Relaxed structures: P63/mmc Mg(10-11) on Ia-3 Pr2O3(110)

5 cells of Mg(10-11) on 1 of Pr2O3(110), with [4-51-3] along [1-1-1]; the film is strained by +1.0% and −5.0% in the plane and +1.2% along its normal. The learned potential PET-MAD placed the film on the substrate, for up to three pairs of terminations. DFT then relaxed up to 6 Å on each side of the interface, with the rest of the substrate held and the rest of the film rigid, and the same atoms of each slab alone.

The interface (Mg50O60Pr40), relaxed in r2SCAN+rVV10:
150
Lattice="9.7133 0 0 -3.2378 9.1578 0 0 0 44.8" pbc="T T F"
Pr 1.831 5.555 6.835
O 5.508 0.887 6.911
O 5.801 8.458 6.935
O 4.161 5.484 7.01
Pr 4.645 3.156 7.069
O -0.451 5.91 7.13
Pr -1.797 7.779 7.059
O 2.131 3.393 7.235
Pr 7.79 1.261 7.254
O 6.869 3.48 7.341
O -0.818 9.1 8.607
Pr 4.704 6.978 8.662
O 2.193 6.778 8.753
O -0.578 2.375 8.902
Pr -1.568 4.563 8.898
O 7.086 6.776 8.985
Pr 1.596 9.155 8.965
O 7.221 0.102 9.239
Pr 1.749 2.193 9.219
O 4.24 2.357 9.214
O 7.031 3.436 10.832
O 4.31 5.918 10.824
Pr -1.449 7.882 10.794
O -0.545 5.603 10.935
Pr 8.248 1.405 10.992
Pr 1.805 5.985 11.005
O 2.204 3.648 11.084
O 0.865 8.288 11.142
O 0.868 0.888 11.152
Pr 4.689 3.571 11.213
O 4.124 9.149 12.695
Pr 7.9 4.716 12.773
O -2.462 7.107 12.793
O 4.013 1.982 12.913
Pr 1.619 2.289 13.011
Pr 4.857 6.868 13.011
O -0.775 2.597 13.109
O 2.462 6.63 13.228
Pr 1.813 9.021 13.248
O 5.59 4.588 13.326
Pr 8.288 1.008 14.756
O 2.352 3.703 14.828
O -0.886 5.446 14.844
O 1.046 0.933 14.926
Pr 4.663 3.16 14.993
Pr -1.813 7.739 14.993
O 5.43 7.848 15.143
O 0.531 8.165 15.061
O 5.945 1.162 15.159
Pr 1.425 5.861 15.231
Pr 1.425 2.427 16.738
O 5.7 4.51 16.661
O 8.667 2.242 16.759
O 2.707 7.003 16.878
Pr 4.857 0 16.976
Pr -1.619 4.579 16.976
O 3.769 2.155 17.074
Pr 5.051 6.731 17.214
O -2.192 6.916 17.194
O 0.775 4.648 17.291
Pr 5.051 3.297 18.721
O 1.046 1.309 18.809
O 0.531 7.996 18.793
O 5.945 0.993 18.891
Pr 8.288 1.419 18.959
Pr 1.813 5.998 18.959
O 5.43 8.225 19.026
O 7.361 3.712 19.108
O 4.124 5.455 19.125
Pr -1.813 8.15 19.196
O 0.864 4.56 20.61
Pr 4.665 0.141 20.725
O 4.018 2.541 20.746
Pr 1.623 2.289 20.944
O 7.257 6.561 20.858
Pr 4.85 6.857 20.95
O 2.47 7.179 21.007
O 8.928 2.039 21.173
Pr -1.424 4.431 21.18
O 2.352 0.01 21.282
Pr 1.837 5.603 22.692
O 5.543 0.877 22.832
O 4.306 5.5 22.848
O 5.56 8.246 22.815
Pr -1.83 7.733 22.944
Pr 4.664 3.17 22.986
O 2.183 3.242 23.107
O 7.034 3.604 23.068
O -0.544 5.712 23.117
Pr 7.868 1.262 23.181
O 2.295 7.056 24.353
Pr 4.616 7.03 24.698
O -0.945 9.124 24.71
O -0.588 2.355 24.873
Pr -1.6 4.617 24.872
O 7.024 6.729 25.001
Pr 1.598 9.108 24.958
Pr 1.822 2.18 25.123
O 7.239 0.105 25.23
O 4.264 2.326 25.156
Mg -1.845 8.053 26.261
Mg 8.276 1.262 26.442
Mg 5.041 2.883 26.909
Mg 2.736 4.716 27.697
Mg 0.283 6.365 27.689
Mg 5.646 5.734 28.038
Mg 3.027 7.724 28.131
Mg 3.481 0.221 28.272
Mg 8.05 3.783 28.286
Mg 0.937 1.983 28.363
Mg 5.635 8.554 29.382
Mg 6.184 1.176 29.589
Mg 3.535 2.841 29.972
Mg -1.727 6.559 29.952
Mg 0.88 4.658 30.146
Mg 3.749 5.943 30.556
Mg 1.136 7.713 30.61
Mg 1.748 0.368 30.737
Mg 8.831 2.172 30.723
Mg 6.252 4.078 30.653
Mg 4.127 1.007 32.607
Mg 1.537 2.839 32.607
Mg -1.053 4.67 32.607
Mg 6.07 6.502 32.607
Mg 3.479 8.333 32.607
Mg 9.511 0.38 33.029
Mg 6.921 2.212 33.029
Mg 4.331 4.043 33.029
Mg 1.74 5.875 33.029
Mg -0.85 7.706 33.029
Mg 2.132 0.932 35.041
Mg -0.458 2.764 35.041
Mg 6.665 4.596 35.041
Mg 4.075 6.427 35.041
Mg 1.484 8.259 35.041
Mg 7.518 0.306 35.494
Mg 4.928 2.138 35.494
Mg 2.338 3.969 35.494
Mg -0.252 5.801 35.494
Mg 6.871 7.632 35.494
Mg 0.146 0.869 37.528
Mg 7.269 2.701 37.528
Mg 4.679 4.532 37.528
Mg 2.089 6.364 37.528
Mg -0.501 8.195 37.528
Mg 5.522 0.23 37.926
Mg 2.932 2.062 37.926
Mg 0.342 3.893 37.926
Mg 7.465 5.725 37.926
Mg 4.874 7.556 37.926

The strained slab of P63/mmc Mg(10-11) alone (Mg50), relaxed in r2SCAN+rVV10:
50
Lattice="9.7133 0 0 -3.2378 9.1578 0 0 0 24" pbc="T T F"
Mg 8.106 1.109 6.872
Mg 5.515 2.941 6.871
Mg 2.925 4.773 6.872
Mg 0.335 6.605 6.872
Mg -2.255 8.436 6.871
Mg 3.764 0.465 7.254
Mg 1.174 2.297 7.255
Mg -1.416 4.128 7.254
Mg 5.707 5.96 7.254
Mg 3.117 7.791 7.254
Mg 6.099 1.019 9.276
Mg 3.509 2.851 9.276
Mg 0.919 4.683 9.276
Mg -1.672 6.514 9.276
Mg 5.452 8.346 9.276
Mg 1.77 0.391 9.741
Mg 8.892 2.223 9.742
Mg 6.302 4.054 9.741
Mg 3.712 5.886 9.741
Mg 1.122 7.718 9.741
Mg 4.109 0.953 11.789
Mg 1.519 2.785 11.789
Mg -1.071 4.616 11.789
Mg 6.052 6.448 11.789
Mg 3.462 8.279 11.789
Mg 9.493 0.326 12.21
Mg 6.903 2.158 12.21
Mg 4.313 3.989 12.21
Mg 1.723 5.821 12.21
Mg -0.868 7.652 12.21
Mg 2.114 0.878 14.223
Mg -0.476 2.71 14.223
Mg 6.647 4.542 14.223
Mg 4.057 6.373 14.223
Mg 1.467 8.205 14.223
Mg 7.501 0.252 14.675
Mg 4.91 2.084 14.675
Mg 2.32 3.915 14.675
Mg -0.27 5.747 14.675
Mg 6.853 7.578 14.675
Mg 0.128 0.815 16.71
Mg 7.251 2.647 16.71
Mg 4.661 4.478 16.71
Mg 2.071 6.31 16.71
Mg -0.519 8.141 16.71
Mg 5.504 0.176 17.107
Mg 2.914 2.008 17.107
Mg 0.324 3.84 17.107
Mg 7.447 5.671 17.107
Mg 4.857 7.503 17.107

The interface (Mg50O60Pr40), relaxed in r2SCAN+rVV10:
150
Lattice="9.7133 0 0 -3.2378 9.1578 0 0 0 44.8" pbc="T T F"
Pr 4.693 0.283 6.904
O 4.085 2.521 6.921
O 0.867 4.52 6.859
Pr 1.647 2.365 7.137
O 7.062 6.357 7.05
Pr 4.906 6.928 7.12
O 2.628 7.421 7.122
Pr -1.375 4.418 7.305
O -0.674 2.063 7.385
O 2.555 0.045 7.465
Pr 1.79 5.714 8.653
O 5.583 8.238 8.835
O 5.569 0.909 8.916
O 4.281 5.608 8.853
Pr 4.701 3.24 9.049
Pr -1.758 7.761 8.956
O -0.553 5.709 9.139
O 2.217 3.319 9.178
O 7.061 3.578 9.152
Pr 7.961 1.298 9.272
O 2.2 6.82 10.816
Pr 4.681 6.99 10.843
O -0.776 9.086 10.754
O -0.521 2.432 10.987
Pr 4.858 0.016 11.067
Pr -1.594 4.591 11.055
O 7.032 6.737 11.106
Pr 1.812 2.179 11.27
O 4.275 2.362 11.269
O 7.283 0.047 11.355
Pr -1.425 7.876 12.831
O 7.006 3.417 12.903
O 4.284 5.888 12.919
O -0.531 5.571 13.001
Pr 8.288 1.419 13.069
O 2.192 3.646 13.137
Pr 1.813 5.998 13.069
O 0.886 0.876 13.235
O 0.886 8.291 13.219
Pr 4.663 3.571 13.307
O 4.124 9.149 14.736
Pr 7.9 4.716 14.814
O -2.462 7.107 14.834
O 4.013 1.982 14.954
Pr 1.619 2.289 15.052
O -0.775 2.597 15.15
Pr 4.857 6.868 15.052
O 2.462 6.63 15.269
Pr 1.813 9.021 15.289
O 5.59 4.588 15.367
Pr 8.288 1.008 16.797
O 2.352 3.703 16.869
O -0.886 5.446 16.885
O 1.046 0.933 16.967
Pr 4.663 3.16 17.034
Pr -1.813 7.739 17.034
O 0.531 8.165 17.102
O 5.945 1.162 17.2
O 5.43 7.848 17.184
Pr 1.425 5.861 17.272
O 5.7 4.51 18.702
O 8.667 2.242 18.8
Pr 1.425 2.427 18.779
O 2.707 7.003 18.919
Pr 4.857 0 19.017
Pr -1.619 4.579 19.017
O 3.769 2.155 19.115
O -2.192 6.916 19.235
O 0.775 4.648 19.333
Pr 5.051 6.731 19.255
Pr 5.051 3.285 20.781
O 1.067 1.309 20.87
O 0.52 8.013 20.858
O 5.942 0.982 20.975
Pr 8.291 1.424 20.996
Pr 1.804 6.003 20.998
O 5.437 8.236 21.044
O 7.37 3.72 21.135
O 4.111 5.451 21.156
Pr -1.814 8.161 21.238
O 0.938 4.563 22.713
Pr 4.645 0.143 22.817
O 4.014 2.529 22.797
O 7.229 6.603 22.944
Pr 4.809 6.889 22.943
Pr 1.624 2.267 23.053
O 2.43 7.191 23.063
O 8.964 2.002 23.208
Pr -1.431 4.453 23.208
O -0.919 9.112 23.382
O 6.939 3.43 24.675
Pr 1.779 5.577 24.711
O 4.173 5.582 24.812
O 5.459 8.222 24.866
O 5.502 0.89 24.968
Pr 4.691 3.282 24.959
Pr -1.883 7.699 24.958
Pr 7.808 1.302 25.099
O 2.231 3.277 25.127
O -0.581 5.71 25.166
Mg 4.52 7.026 26.19
Mg 4.867 0.295 26.757
Mg 1.916 2.507 26.907
Mg -0.706 4.758 26.946
Mg 6.579 6.061 27.995
Mg 1.593 6.808 28.113
Mg -0.455 1.294 28.196
Mg 6.628 3.022 28.156
Mg 3.921 4.789 28.229
Mg -1.083 8.647 28.209
Mg 4.015 2.084 29.506
Mg 6.654 0.295 29.563
Mg 1.401 4.044 29.687
Mg -1.011 5.935 30.009
Mg 6.034 7.873 30.135
Mg 1.357 1.12 30.645
Mg 8.408 2.851 30.632
Mg 5.844 4.696 30.621
Mg 3.27 6.521 30.625
Mg 0.729 8.401 30.622
Mg 8.661 0.439 32.575
Mg 6.071 2.27 32.575
Mg 3.481 4.102 32.575
Mg 0.89 5.933 32.575
Mg -1.7 7.765 32.575
Mg 3.276 1.066 32.997
Mg 0.686 2.898 32.997
Mg 7.809 4.729 32.997
Mg 5.219 6.561 32.997
Mg 2.628 8.392 32.997
Mg 0.943 0.513 35.009
Mg 8.066 2.344 35.009
Mg 5.476 4.176 35.009
Mg 2.886 6.008 35.009
Mg 0.296 7.839 35.009
Mg 5.272 1.138 35.462
Mg 2.682 2.969 35.462
Mg 0.091 4.801 35.462
Mg 7.214 6.633 35.462
Mg 4.624 8.464 35.462
Mg 2.931 0.575 37.496
Mg 0.341 2.406 37.496
Mg 7.464 4.238 37.496
Mg 4.874 6.069 37.496
Mg 2.284 7.901 37.496
Mg 7.268 1.214 37.894
Mg 4.678 3.045 37.894
Mg 2.088 4.877 37.894
Mg -0.503 6.709 37.894
Mg 6.62 8.54 37.894
